Relaxed structures: Fm-3m KF(100) on Pm-3m CsPbF3(100)

8 cells of KF(100) on 5 of CsPbF3(100), with [010] along [012]; the film is strained by +1.7% and +1.7% in the plane and −0.4% along its normal. The learned potential PET-MAD placed the film on the substrate, for up to three pairs of terminations. DFT then relaxed up to 6 Å on each side of the interface, with the rest of the substrate held and the rest of the film rigid, and the same atoms of each slab alone.

The interface (20 Cs, 116 F, 56 K and 20 Pb atoms), relaxed in r2SCAN+rVV10:
212
Lattice="4.8015 9.603 0 -9.603 4.8015 0 0 0 50.4" pbc="T T F"
Pb -2.411 2.399 7.615
Pb -7.212 7.2 7.615
Pb -2.411 7.2 7.615
Pb 2.391 7.2 7.615
Pb -2.411 12.002 7.615
F -0.001 2.4 8.025
F -7.214 4.804 8.024
F -2.412 4.804 8.024
F 2.389 4.804 8.024
F -4.802 7.201 8.025
F -0.001 7.201 8.025
F -2.412 9.605 8.024
F 2.389 9.605 8.024
F -4.802 12.003 8.025
F -0.001 12.003 8.025
F -2.404 2.399 9.823
F -7.206 7.201 9.823
F -2.404 7.201 9.823
F 2.397 7.201 9.823
F -2.404 12.002 9.823
Cs -4.807 4.801 9.963
Cs -0.005 4.801 9.963
Cs -4.807 9.602 9.963
Cs -0.005 9.602 9.963
Cs 4.796 9.602 9.963
F -4.801 2.401 12.313
Pb -2.401 2.401 12.313
F 0 2.401 12.313
F -7.202 4.801 12.313
F -2.401 4.801 12.313
F 2.401 4.801 12.313
Pb -7.202 7.202 12.313
F -4.801 7.202 12.313
Pb -2.401 7.202 12.313
F 0 7.202 12.313
Pb 2.401 7.202 12.313
F -2.401 9.603 12.313
F 2.401 9.603 12.313
F -4.801 12.004 12.313
Pb -2.401 12.004 12.313
Cs 0 0 14.714
F -2.401 2.401 14.714
Cs -4.801 4.801 14.714
Cs 0 4.801 14.714
F -7.202 7.202 14.714
F -2.401 7.202 14.714
F 2.401 7.202 14.714
Cs -4.801 9.603 14.714
Cs 0 9.603 14.714
F -2.401 12.004 14.714
F -4.801 2.401 17.115
Pb -2.401 2.401 17.115
F 0 2.401 17.115
F -7.202 4.801 17.115
F -2.401 4.801 17.115
F 2.401 4.801 17.115
Pb -7.202 7.202 17.115
F -4.801 7.202 17.115
Pb -2.401 7.202 17.115
F 0 7.202 17.115
Pb 2.401 7.202 17.115
F -2.401 9.603 17.115
F 2.401 9.603 17.115
F -4.801 12.004 17.115
Pb -2.401 12.004 17.115
Cs 0 0 19.515
F -2.401 2.401 19.515
Cs -4.801 4.801 19.515
Cs 0 4.801 19.515
F -7.202 7.202 19.515
F -2.401 7.202 19.515
F 2.401 7.202 19.515
Cs -4.801 9.603 19.515
Cs 0 9.603 19.515
F -2.401 12.004 19.515
F 0.135 2.299 21.634
F -2.348 4.944 21.639
F 0.225 7.377 21.742
F 0.105 11.84 21.738
Pb -2.361 2.457 21.842
F 2.266 4.829 21.75
F -4.65 6.866 21.772
F 2.455 9.676 21.796
Pb -7.142 7.188 21.909
Pb 2.487 7.232 21.935
Pb -2.418 7.289 21.979
F -7.252 4.782 22.138
F -3.272 9.642 22.088
Pb -2.44 11.914 22.144
F -4.644 12.244 22.876
Cs -0.155 4.834 23.9
Cs -4.621 4.531 23.99
Cs 0.028 0.472 24.099
Cs 0.391 9.6 24.074
F -2.572 6.577 24.227
F 1.872 7.025 24.234
Cs -5.441 9.668 24.206
F -2.34 2.355 24.288
F -7.634 7.564 24.268
F -1.604 11.756 24.299
K -2.864 6.147 26.838
F 0.477 1.05 26.945
K -1.919 2.426 26.861
F -4.276 3.767 26.916
F -0.507 4.765 26.856
K 0.745 7.133 26.857
K -7.754 8.22 26.886
F 1.727 9.608 26.855
K -6.693 4.81 27.025
F -5.306 7.208 26.967
K 4.07 8.241 27.05
F -1.588 8.509 27.011
F -6.43 10.566 26.98
K -0.758 11.024 26.951
K -3.983 9.542 27.206
F -3.151 12.05 27.158
F -1.831 2.397 29.542
K -0.575 4.769 29.528
F -2.941 6.019 29.541
F 0.667 7.152 29.529
K 1.756 9.611 29.539
K 0.539 1.17 29.581
K -4.183 3.649 29.565
F -6.622 4.807 29.586
K -5.371 7.164 29.59
F -7.802 8.321 29.552
K -1.694 8.382 29.607
F 4.13 8.362 29.602
K -6.595 10.707 29.602
F -0.609 10.857 29.569
F -4.147 9.558 29.673
K -3.024 12.019 29.679
K -1.794 2.381 32.213
F -4.195 3.582 32.213
K -6.596 4.782 32.213
F -0.594 4.782 32.213
F -8.996 5.982 32.213
K -2.994 5.982 32.213
F -5.395 7.183 32.213
K 0.607 7.183 32.213
K -7.796 8.383 32.213
F -1.794 8.383 32.213
K -4.195 9.583 32.213
F 1.807 9.583 32.213
F -6.596 10.784 32.213
K -0.594 10.784 32.213
F -2.994 11.984 32.213
K -5.395 13.184 32.213
F -1.794 2.381 34.841
K -4.195 3.582 34.841
F -6.596 4.782 34.841
K -0.594 4.782 34.841
K -8.996 5.982 34.841
F -2.994 5.982 34.841
K -5.395 7.183 34.841
F 0.607 7.183 34.841
F -7.796 8.383 34.841
K -1.794 8.383 34.841
F -4.195 9.583 34.841
K 1.807 9.583 34.841
K -6.596 10.784 34.841
F -0.594 10.784 34.841
K -2.994 11.984 34.841
F -5.395 13.184 34.841
K -1.794 2.381 37.469
F -4.195 3.582 37.469
K -6.596 4.782 37.469
F -0.594 4.782 37.469
F -8.996 5.982 37.469
K -2.994 5.982 37.469
F -5.395 7.183 37.469
K 0.607 7.183 37.469
K -7.796 8.383 37.469
F -1.794 8.383 37.469
K -4.195 9.583 37.469
F 1.807 9.583 37.469
F -6.596 10.784 37.469
K -0.594 10.784 37.469
F -2.994 11.984 37.469
K -5.395 13.184 37.469
F -1.795 2.384 40.113
K -4.185 3.59 40.1
F -6.597 4.785 40.113
K -0.584 4.79 40.1
K -8.987 5.99 40.1
F -2.996 5.986 40.113
K -5.386 7.191 40.1
F 0.606 7.186 40.113
F -7.797 8.386 40.113
K -1.785 8.391 40.1
F -4.196 9.587 40.113
K 1.817 9.591 40.1
K -6.586 10.792 40.1
F -0.595 10.787 40.113
K -2.985 11.992 40.1
F -5.396 13.188 40.113
K -1.794 2.381 42.731
F -4.196 3.581 42.711
K -6.596 4.782 42.731
F -0.595 4.781 42.711
F -8.998 5.981 42.711
K -2.994 5.982 42.731
F -5.397 7.182 42.711
K 0.607 7.183 42.731
K -7.796 8.383 42.731
F -1.796 8.382 42.711
K -4.195 9.584 42.731
F 1.806 9.582 42.711
F -6.597 10.783 42.711
K -0.594 10.784 42.731
F -2.996 11.983 42.711
K -5.395 13.185 42.731

The strained slab of Fm-3m KF(100) alone (56 F and 56 K atoms), relaxed in r2SCAN+rVV10:
112
Lattice="4.8015 9.603 0 -9.603 4.8015 0 0 0 28.8" pbc="T T F"
K -1.799 2.363 6.511
F -4.201 3.564 6.528
K -6.601 4.764 6.511
F -0.599 4.764 6.528
F -9.002 5.964 6.528
K -3 5.964 6.511
F -5.401 7.165 6.528
K 0.601 7.165 6.511
K -7.801 8.365 6.511
F -1.8 8.365 6.528
K -4.2 9.566 6.511
F 1.801 9.566 6.528
F -6.601 10.766 6.528
K -0.599 10.766 6.511
F -3 11.966 6.528
K -5.4 13.167 6.511
F -1.8 2.364 9.135
K -4.2 3.563 9.144
F -6.602 4.764 9.135
K -0.599 4.764 9.144
K -9.001 5.964 9.144
F -3.001 5.965 9.135
K -5.4 7.165 9.144
F 0.601 7.165 9.135
F -7.802 8.365 9.135
K -1.799 8.365 9.144
F -4.201 9.566 9.135
K 1.802 9.565 9.144
K -6.601 10.766 9.144
F -0.6 10.766 9.135
K -2.999 11.966 9.144
F -5.401 13.167 9.135
K -1.799 2.363 11.772
F -4.2 3.563 11.772
K -6.6 4.763 11.772
F -0.599 4.763 11.772
F -9.001 5.964 11.772
K -2.999 5.964 11.772
F -5.4 7.164 11.772
K 0.602 7.164 11.772
K -7.801 8.365 11.772
F -1.799 8.365 11.772
K -4.2 9.565 11.772
F 1.802 9.565 11.772
F -6.6 10.765 11.772
K -0.599 10.765 11.772
F -2.999 11.966 11.772
K -5.4 13.166 11.772
F -1.799 2.363 14.4
K -4.2 3.563 14.4
F -6.6 4.763 14.4
K -0.599 4.763 14.4
K -9.001 5.964 14.4
F -2.999 5.964 14.4
K -5.4 7.164 14.4
F 0.602 7.164 14.4
F -7.801 8.365 14.4
K -1.799 8.365 14.4
F -4.2 9.565 14.4
K 1.802 9.565 14.4
K -6.6 10.765 14.4
F -0.599 10.765 14.4
K -2.999 11.966 14.4
F -5.4 13.166 14.4
K -1.799 2.363 17.028
F -4.2 3.563 17.028
K -6.6 4.763 17.028
F -0.599 4.763 17.028
F -9.001 5.964 17.028
K -2.999 5.964 17.028
F -5.4 7.164 17.028
K 0.602 7.164 17.028
K -7.801 8.365 17.028
F -1.799 8.365 17.028
K -4.2 9.565 17.028
F 1.802 9.565 17.028
F -6.6 10.765 17.028
K -0.599 10.765 17.028
F -2.999 11.966 17.028
K -5.4 13.166 17.028
F -1.8 2.366 19.672
K -4.19 3.571 19.659
F -6.601 4.767 19.672
K -0.589 4.772 19.659
K -8.992 5.972 19.659
F -3 5.967 19.672
K -5.39 7.172 19.659
F 0.601 7.168 19.672
F -7.802 8.368 19.672
K -1.789 8.373 19.659
F -4.201 9.568 19.672
K 1.812 9.573 19.659
K -6.591 10.773 19.659
F -0.6 10.769 19.672
K -2.99 11.974 19.659
F -5.401 13.169 19.672
K -1.799 2.363 22.29
F -4.201 3.562 22.269
K -6.6 4.764 22.29
F -0.6 4.763 22.269
F -9.003 5.963 22.269
K -2.999 5.964 22.29
F -5.401 7.163 22.269
K 0.602 7.165 22.29
K -7.801 8.365 22.29
F -1.8 8.364 22.269
K -4.2 9.565 22.29
F 1.801 9.564 22.269
F -6.602 10.764 22.269
K -0.599 10.766 22.29
F -3.001 11.965 22.269
K -5.4 13.166 22.29

The interface (20 Cs, 116 F, 56 K and 20 Pb atoms), relaxed in r2SCAN+rVV10:
212
Lattice="4.8015 9.603 0 -9.603 4.8015 0 0 0 50.4" pbc="T T F"
F -2.426 2.401 7.523
F -7.227 7.202 7.523
F -2.426 7.202 7.523
F 2.376 7.202 7.523
F -2.426 12.004 7.523
Cs -9.581 4.804 7.686
Cs -4.78 4.804 7.686
Cs 0.022 4.804 7.686
Cs -4.78 9.606 7.686
Cs 0.022 9.606 7.686
F 0.057 2.371 9.708
F -7.257 4.824 9.714
F -2.455 4.824 9.714
F 2.346 4.824 9.714
F -4.745 7.172 9.708
F 0.057 7.172 9.708
F -2.455 9.626 9.714
F 2.346 9.626 9.714
F -4.745 11.974 9.708
F 0.057 11.974 9.708
Pb -2.368 2.416 9.822
Pb -7.169 7.218 9.822
Pb -2.368 7.218 9.822
Pb 2.434 7.218 9.822
Pb -2.368 12.019 9.822
Cs 0 0 12.362
F -2.401 2.401 12.362
Cs -4.801 4.801 12.362
Cs 0 4.801 12.362
F -7.202 7.202 12.362
F -2.401 7.202 12.362
F 2.401 7.202 12.362
Cs -4.801 9.603 12.362
Cs 0 9.603 12.362
F -2.401 12.004 12.362
F -4.801 2.401 14.763
Pb -2.401 2.401 14.763
F 0 2.401 14.763
F -7.202 4.801 14.763
F -2.401 4.801 14.763
F 2.401 4.801 14.763
Pb -7.202 7.202 14.763
F -4.801 7.202 14.763
Pb -2.401 7.202 14.763
F 0 7.202 14.763
Pb 2.401 7.202 14.763
F -2.401 9.603 14.763
F 2.401 9.603 14.763
F -4.801 12.004 14.763
Pb -2.401 12.004 14.763
Cs 0 0 17.164
F -2.401 2.401 17.164
Cs -4.801 4.801 17.164
Cs 0 4.801 17.164
F -7.202 7.202 17.164
F -2.401 7.202 17.164
F 2.401 7.202 17.164
Cs -4.801 9.603 17.164
Cs 0 9.603 17.164
F -2.401 12.004 17.164
F -4.801 2.401 19.565
Pb -2.401 2.401 19.565
F 0 2.401 19.565
F -7.202 4.801 19.565
F -2.401 4.801 19.565
F 2.401 4.801 19.565
Pb -7.202 7.202 19.565
F -4.801 7.202 19.565
Pb -2.401 7.202 19.565
F 0 7.202 19.565
Pb 2.401 7.202 19.565
F -2.401 9.603 19.565
F 2.401 9.603 19.565
F -4.801 12.004 19.565
Pb -2.401 12.004 19.565
Cs -4.761 4.79 21.921
Cs -0.003 4.767 21.92
Cs 0.011 9.648 21.909
Cs 4.776 9.595 21.909
F -2.427 2.356 22.012
F -2.447 7.045 22.021
F -7.367 7.282 22.033
F 2.497 7.348 22.044
Cs -4.817 9.614 21.995
F -2.282 11.962 22.034
F -7.192 4.79 23.676
F -0.015 7.23 23.666
F -4.777 7.154 23.804
F -2.364 9.635 23.801
F 2.326 4.762 23.902
F -4.842 12.056 23.919
F 0.014 2.134 24.076
F -4.81 2.591 24.113
F -2.167 4.824 24.071
F 2.177 9.6 24.136
Pb -7.234 7.173 24.238
Pb -2.365 7.182 24.218
Pb -2.376 12.029 24.247
Pb -2.402 2.392 24.323
Pb 2.379 7.236 24.265
K -0.064 0.936 26.88
F -2.495 2.246 26.934
K -1.228 4.697 26.94
K 0.987 9.441 26.905
K -4.921 3.517 26.956
F 3.326 8.132 27.032
F 1.183 3.272 27.079
F -7.314 4.591 27.099
F -3.568 5.911 27.132
F -0.129 7.062 27.102
F -1.403 10.781 27.09
K 2.249 5.634 27.181
K -3.91 11.82 27.189
K -5.934 6.973 27.257
K -2.516 8.411 27.266
F -4.94 9.407 27.263
F -0.138 0.985 29.625
K -2.504 2.227 29.631
F -4.886 3.458 29.65
F -1.274 4.608 29.644
F 1.055 9.463 29.632
K 1.071 3.358 29.701
K -7.326 4.612 29.703
K -3.646 5.811 29.729
F 2.262 5.794 29.733
K -0.109 7.038 29.704
K 3.417 8.241 29.681
K -1.302 10.699 29.708
F -3.761 11.839 29.737
F -6.088 6.999 29.767
F -2.502 8.267 29.772
K -4.932 9.429 29.805
K -0.115 1.022 32.337
F -2.516 2.223 32.337
K -4.916 3.423 32.337
F 1.085 3.423 32.337
F -7.317 4.623 32.337
K -1.315 4.623 32.337
F -3.716 5.824 32.337
K 2.286 5.824 32.337
K -6.117 7.024 32.337
F -0.115 7.024 32.337
K -2.516 8.225 32.337
F 3.486 8.225 32.337
F -4.916 9.425 32.337
K 1.085 9.425 32.337
F -1.315 10.625 32.337
K -3.716 11.826 32.337
F -0.115 1.022 34.965
K -2.516 2.223 34.965
F -4.916 3.423 34.965
K 1.085 3.423 34.965
K -7.317 4.623 34.965
F -1.315 4.623 34.965
K -3.716 5.824 34.965
F 2.286 5.824 34.965
F -6.117 7.024 34.965
K -0.115 7.024 34.965
F -2.516 8.225 34.965
K 3.486 8.225 34.965
K -4.916 9.425 34.965
F 1.085 9.425 34.965
K -1.315 10.625 34.965
F -3.716 11.826 34.965
K -0.115 1.022 37.593
F -2.516 2.223 37.593
K -4.916 3.423 37.593
F 1.085 3.423 37.593
F -7.317 4.623 37.593
K -1.315 4.623 37.593
F -3.716 5.824 37.593
K 2.286 5.824 37.593
K -6.117 7.024 37.593
F -0.115 7.024 37.593
K -2.516 8.225 37.593
F 3.486 8.225 37.593
F -4.916 9.425 37.593
K 1.085 9.425 37.593
F -1.315 10.625 37.593
K -3.716 11.826 37.593
F -0.116 1.026 40.237
K -2.506 2.231 40.224
F -4.917 3.426 40.237
K 1.095 3.431 40.224
K -7.308 4.631 40.224
F -1.316 4.627 40.237
K -3.706 5.832 40.224
F 2.285 5.827 40.237
F -6.118 7.027 40.237
K -0.105 7.032 40.224
F -2.517 8.228 40.237
K 3.496 8.232 40.224
K -4.907 9.433 40.224
F 1.084 9.428 40.237
K -1.306 10.633 40.224
F -3.717 11.829 40.237
F -2.517 2.222 42.834
F 1.084 3.422 42.834
F -7.319 4.622 42.834
F -3.718 5.823 42.834
F -0.116 7.023 42.834
F 3.485 8.224 42.834
F -4.918 9.424 42.834
F -1.317 10.624 42.834
K -0.115 1.022 42.854
K -4.916 3.423 42.854
K -1.315 4.624 42.854
K 2.286 5.824 42.854
K -6.117 7.024 42.854
K -2.516 8.225 42.854
K 1.085 9.425 42.854
K -3.716 11.826 42.854
